Relaxed surfaces of TaSc3Os4 (Im-3m)

Miller indices refer to the conventional cell with roughly a = 6.4 Å. A slab's termination, or an adsorbate's site, needn't be the most stable one. Unless it was free, the lattice is the bulk crystal's, which may come from another functional.

A (110) slab (12 Os, 9 Sc and 3 Ta atoms), relaxed in r2SCAN with the first 8 atoms held:
24
Lattice="5.5199 0 0 -1.84 5.2043 0 0 0 26.1675" pbc="T T F"
Ta 0 0 11.957
Os 2.76 0 11.957
Os -0.92 2.602 11.957
Sc 1.84 2.602 11.957
Os 0.92 1.301 14.211
Sc 3.68 1.301 14.211
Sc 0 3.903 14.211
Os 2.76 3.903 14.211
Sc 0 0 7.352
Os 2.76 0 7.504
Os -0.92 2.602 7.504
Ta 1.84 2.602 7.597
Os 0.92 1.302 9.696
Sc 3.7 1.287 9.708
Sc -0.021 3.918 9.708
Os 2.76 3.903 9.696
Sc 0 0 16.443
Ta 1.84 2.602 16.383
Os 2.76 0 16.528
Os -0.92 2.602 16.528
Os 1.12 1.584 18.609
Os 2.56 3.62 18.609
Sc 3.904 1.143 18.826
Sc -0.224 4.062 18.826

A (100) slab (16 Os, 12 Sc and 4 Ta atoms), relaxed in r2SCAN with the first 16 atoms held:
32
Lattice="6.3739 0 0 0 6.3739 0 0 0 26.0543" pbc="T T F"
Sc 0 0 10.637
Sc 3.187 0 10.637
Sc 0 3.187 10.637
Ta 3.187 3.187 10.637
Os 1.593 1.593 12.23
Os 4.78 1.593 12.23
Os 1.593 4.78 12.23
Os 4.78 4.78 12.23
Ta 0 0 13.824
Sc 3.187 0 13.824
Sc 0 3.187 13.824
Sc 3.187 3.187 13.824
Os 1.593 1.593 15.417
Os 4.78 1.593 15.417
Os 1.593 4.78 15.417
Os 4.78 4.78 15.417
Sc 3.187 0 7.423
Sc 0 3.187 7.423
Sc 3.187 3.187 7.415
Ta 0 0 7.666
Os 1.6 1.6 8.925
Os 4.774 1.6 8.925
Os 1.6 4.774 8.925
Os 4.774 4.774 8.925
Ta 3.187 3.187 16.767
Sc 3.187 0 17.009
Sc 0 3.187 17.009
Sc 0 0 17.264
Os 1.933 1.933 18.609
Os 4.441 1.933 18.609
Os 1.933 4.441 18.609
Os 4.441 4.441 18.609

A (310) slab (24 Os, 18 Sc and 6 Ta atoms), relaxed in r2SCAN with the first 16 atoms held:
48
Lattice="6.3739 0 0 -3.1869 10.078 0 0 0 25.9858" pbc="T T F"
Os 1.593 2.016 11.481
Os 4.78 2.016 11.481
Sc 0 7.055 11.481
Sc 3.187 7.055 11.481
Sc 0 0 12.489
Ta 3.187 0 12.489
Os -1.593 5.039 12.489
Os 1.593 5.039 12.489
Sc 0 3.023 13.497
Sc 3.187 3.023 13.497
Os -1.593 8.062 13.497
Os 1.593 8.062 13.497
Os 1.593 1.008 14.505
Os 4.78 1.008 14.505
Sc 0 6.047 14.505
Ta 3.187 6.047 14.505
Sc 0 5.005 7.417
Sc 3.187 4.732 7.519
Os 1.235 0.41 7.568
Os 5.138 0.41 7.568
Sc 0 8.206 8.311
Os 1.352 2.891 8.428
Os 5.022 2.891 8.428
Ta 3.187 8.11 8.546
Os -1.598 6.059 9.295
Os 1.598 6.059 9.295
Sc 3.187 1.045 9.45
Sc 0 0.956 9.715
Os -1.56 9.044 10.42
Os 1.56 9.044 10.42
Sc 3.187 4.033 10.46
Ta 0 4.059 10.494
Sc 3.187 9.044 15.501
Sc 0 9.077 15.461
Os 1.619 4.085 15.6
Os 4.754 4.085 15.6
Ta 0 2.086 16.306
Sc 3.187 1.988 16.516
Os -1.597 7.057 16.67
Os 1.597 7.057 16.67
Os 1.447 0.057 17.624
Os 4.927 0.057 17.624
Sc 3.187 4.906 17.647
Sc 0 5.039 17.644
Ta 0 8.342 18.289
Os 1.256 2.423 18.438
Os 5.118 2.423 18.438
Sc 3.187 8.114 18.624

A (321) slab (28 Os, 21 Sc and 7 Ta atoms), relaxed in r2SCAN with the first 20 atoms held:
56
Lattice="5.5199 0 0 -1.84 13.7692 0 0 0 26.8244" pbc="T T F"
Ta 0 2.951 11.709
Os 2.76 2.951 11.709
Os -0.92 9.835 11.709
Sc 1.84 9.835 11.709
Os 0.92 0.492 12.56
Sc 3.68 0.492 12.56
Sc 0 7.376 12.56
Os 2.76 7.376 12.56
Os 0.92 4.918 13.412
Sc 3.68 4.918 13.412
Ta 0 11.802 13.412
Os 2.76 11.802 13.412
Sc 1.84 2.459 14.264
Os 4.6 2.459 14.264
Os 0.92 9.343 14.264
Sc 3.68 9.343 14.264
Sc 0 0 15.116
Os 2.76 0 15.116
Os -0.92 6.885 15.116
Ta 1.84 6.885 15.116
Sc 0.358 1.383 7.571
Os 2.253 8.31 7.99
Sc -0.065 5.878 8.208
Os 2.697 5.949 8.437
Os -0.968 12.779 8.393
Ta 1.75 12.82 8.451
Sc -0.064 10.292 8.955
Sc 3.628 3.398 9.078
Os 2.683 10.447 9.085
Os 0.852 3.459 9.204
Os 0.855 7.86 9.921
Os 4.615 0.974 9.952
Sc 1.867 1.003 10.054
Ta 3.729 7.842 10.077
Os 4.59 5.4 10.82
Os 0.921 12.274 10.831
Sc 1.821 5.392 10.884
Sc 3.697 12.299 10.884
Sc 1.845 11.335 15.933
Sc 0.001 4.44 15.994
Os 2.731 4.493 16.025
Os -0.909 11.343 16.003
Sc -0.082 8.878 16.657
Ta 3.63 1.971 16.771
Os 2.721 8.853 16.819
Os 0.964 1.947 16.902
Os 1.019 6.687 17.682
Os 2.832 13.206 17.684
Sc 3.742 6.479 17.799
Sc 0.099 13.287 17.788
Os 4.578 3.75 18.341
Os 1.136 10.501 18.42
Ta 3.721 10.801 18.385
Sc 1.858 3.949 18.546
Os 0.191 8.442 19.177
Sc 5.126 1.406 19.274

A (211) slab (16 Os, 12 Sc and 4 Ta atoms), relaxed in r2SCAN with the first 16 atoms held:
32
Lattice="5.5199 0 0 0 9.014 0 0 0 24.0074" pbc="T T F"
Sc 0 0 10.052
Os 2.76 0 10.052
Ta 0 4.507 10.052
Os 2.76 4.507 10.052
Os 0.92 2.254 11.353
Sc 3.68 2.254 11.353
Os 0.92 6.761 11.353
Sc 3.68 6.761 11.353
Ta 1.84 0 12.654
Os 4.6 0 12.654
Sc 1.84 4.507 12.654
Os 4.6 4.507 12.654
Sc 0 2.254 13.955
Os 2.76 2.254 13.955
Sc 0 6.761 13.955
Os 2.76 6.761 13.955
Sc 3.578 4.507 7.441
Os 1.001 0 7.603
Ta 3.592 0 7.641
Os 0.672 4.507 7.693
Os 4.6 2.225 8.655
Sc 1.832 2.257 8.741
Sc 1.832 6.757 8.741
Os 4.6 6.789 8.655
Os 0.997 0 15.195
Ta 3.608 4.507 15.164
Sc 3.762 0 15.3
Os 0.949 4.507 15.339
Os 4.598 2.517 16.354
Os 4.598 6.497 16.354
Sc 1.904 2.268 16.551
Sc 1.904 6.746 16.551

A (411) slab (28 Os, 21 Sc and 7 Ta atoms), relaxed in r2SCAN with the first 24 atoms held:
56
Lattice="9.014 0 0 -4.507 9.5608 0 0 0 24.6652" pbc="T T F"
Sc 2.254 4.249 10.455
Sc 6.761 4.249 10.455
Os 0 9.03 10.455
Os 4.507 9.03 10.455
Os 2.254 1.593 11.206
Os 6.761 1.593 11.206
Ta 0 6.374 11.206
Sc 4.507 6.374 11.206
Os 0 3.718 11.957
Os 4.507 3.718 11.957
Sc -2.254 8.499 11.957
Sc 2.254 8.499 11.957
Ta 0 1.062 12.708
Sc 4.507 1.062 12.708
Os -2.254 5.843 12.708
Os 2.254 5.843 12.708
Sc 2.254 3.187 13.459
Sc 6.761 3.187 13.459
Os 0 7.967 13.459
Os 4.507 7.967 13.459
Os 2.254 0.531 14.211
Os 6.761 0.531 14.211
Sc 0 5.312 14.211
Ta 4.507 5.312 14.211
Sc -2.162 5.245 7.394
Sc 2.162 5.245 7.394
Os 4.507 1.321 7.531
Os 0 0.259 7.624
Sc 0 7.515 8.222
Os 2.666 2.776 8.274
Os 6.348 2.776 8.274
Ta 4.507 7.44 8.356
Os 4.507 4.693 8.749
Sc 2.226 0.015 8.872
Sc 6.788 0.015 8.872
Os 0 4.913 8.928
Sc 0 2.166 9.546
Os -2.259 6.906 9.598
Os 2.259 6.906 9.598
Ta 4.507 2.077 9.95
Sc -2.246 7.397 14.913
Sc 2.246 7.397 14.913
Os 0 2.671 15.089
Os 4.507 2.687 15.065
Ta 4.507 0.019 15.641
Os -2.236 4.761 15.83
Os 2.236 4.761 15.83
Sc 4.507 9.499 15.751
Os 4.507 6.792 16.277
Sc 2.288 2.04 16.498
Sc 6.726 2.04 16.498
Os 0 6.92 16.455
Ta 0 4.456 17.037
Os -1.961 8.768 16.981
Os 1.961 8.768 16.981
Sc 4.507 4.399 17.213
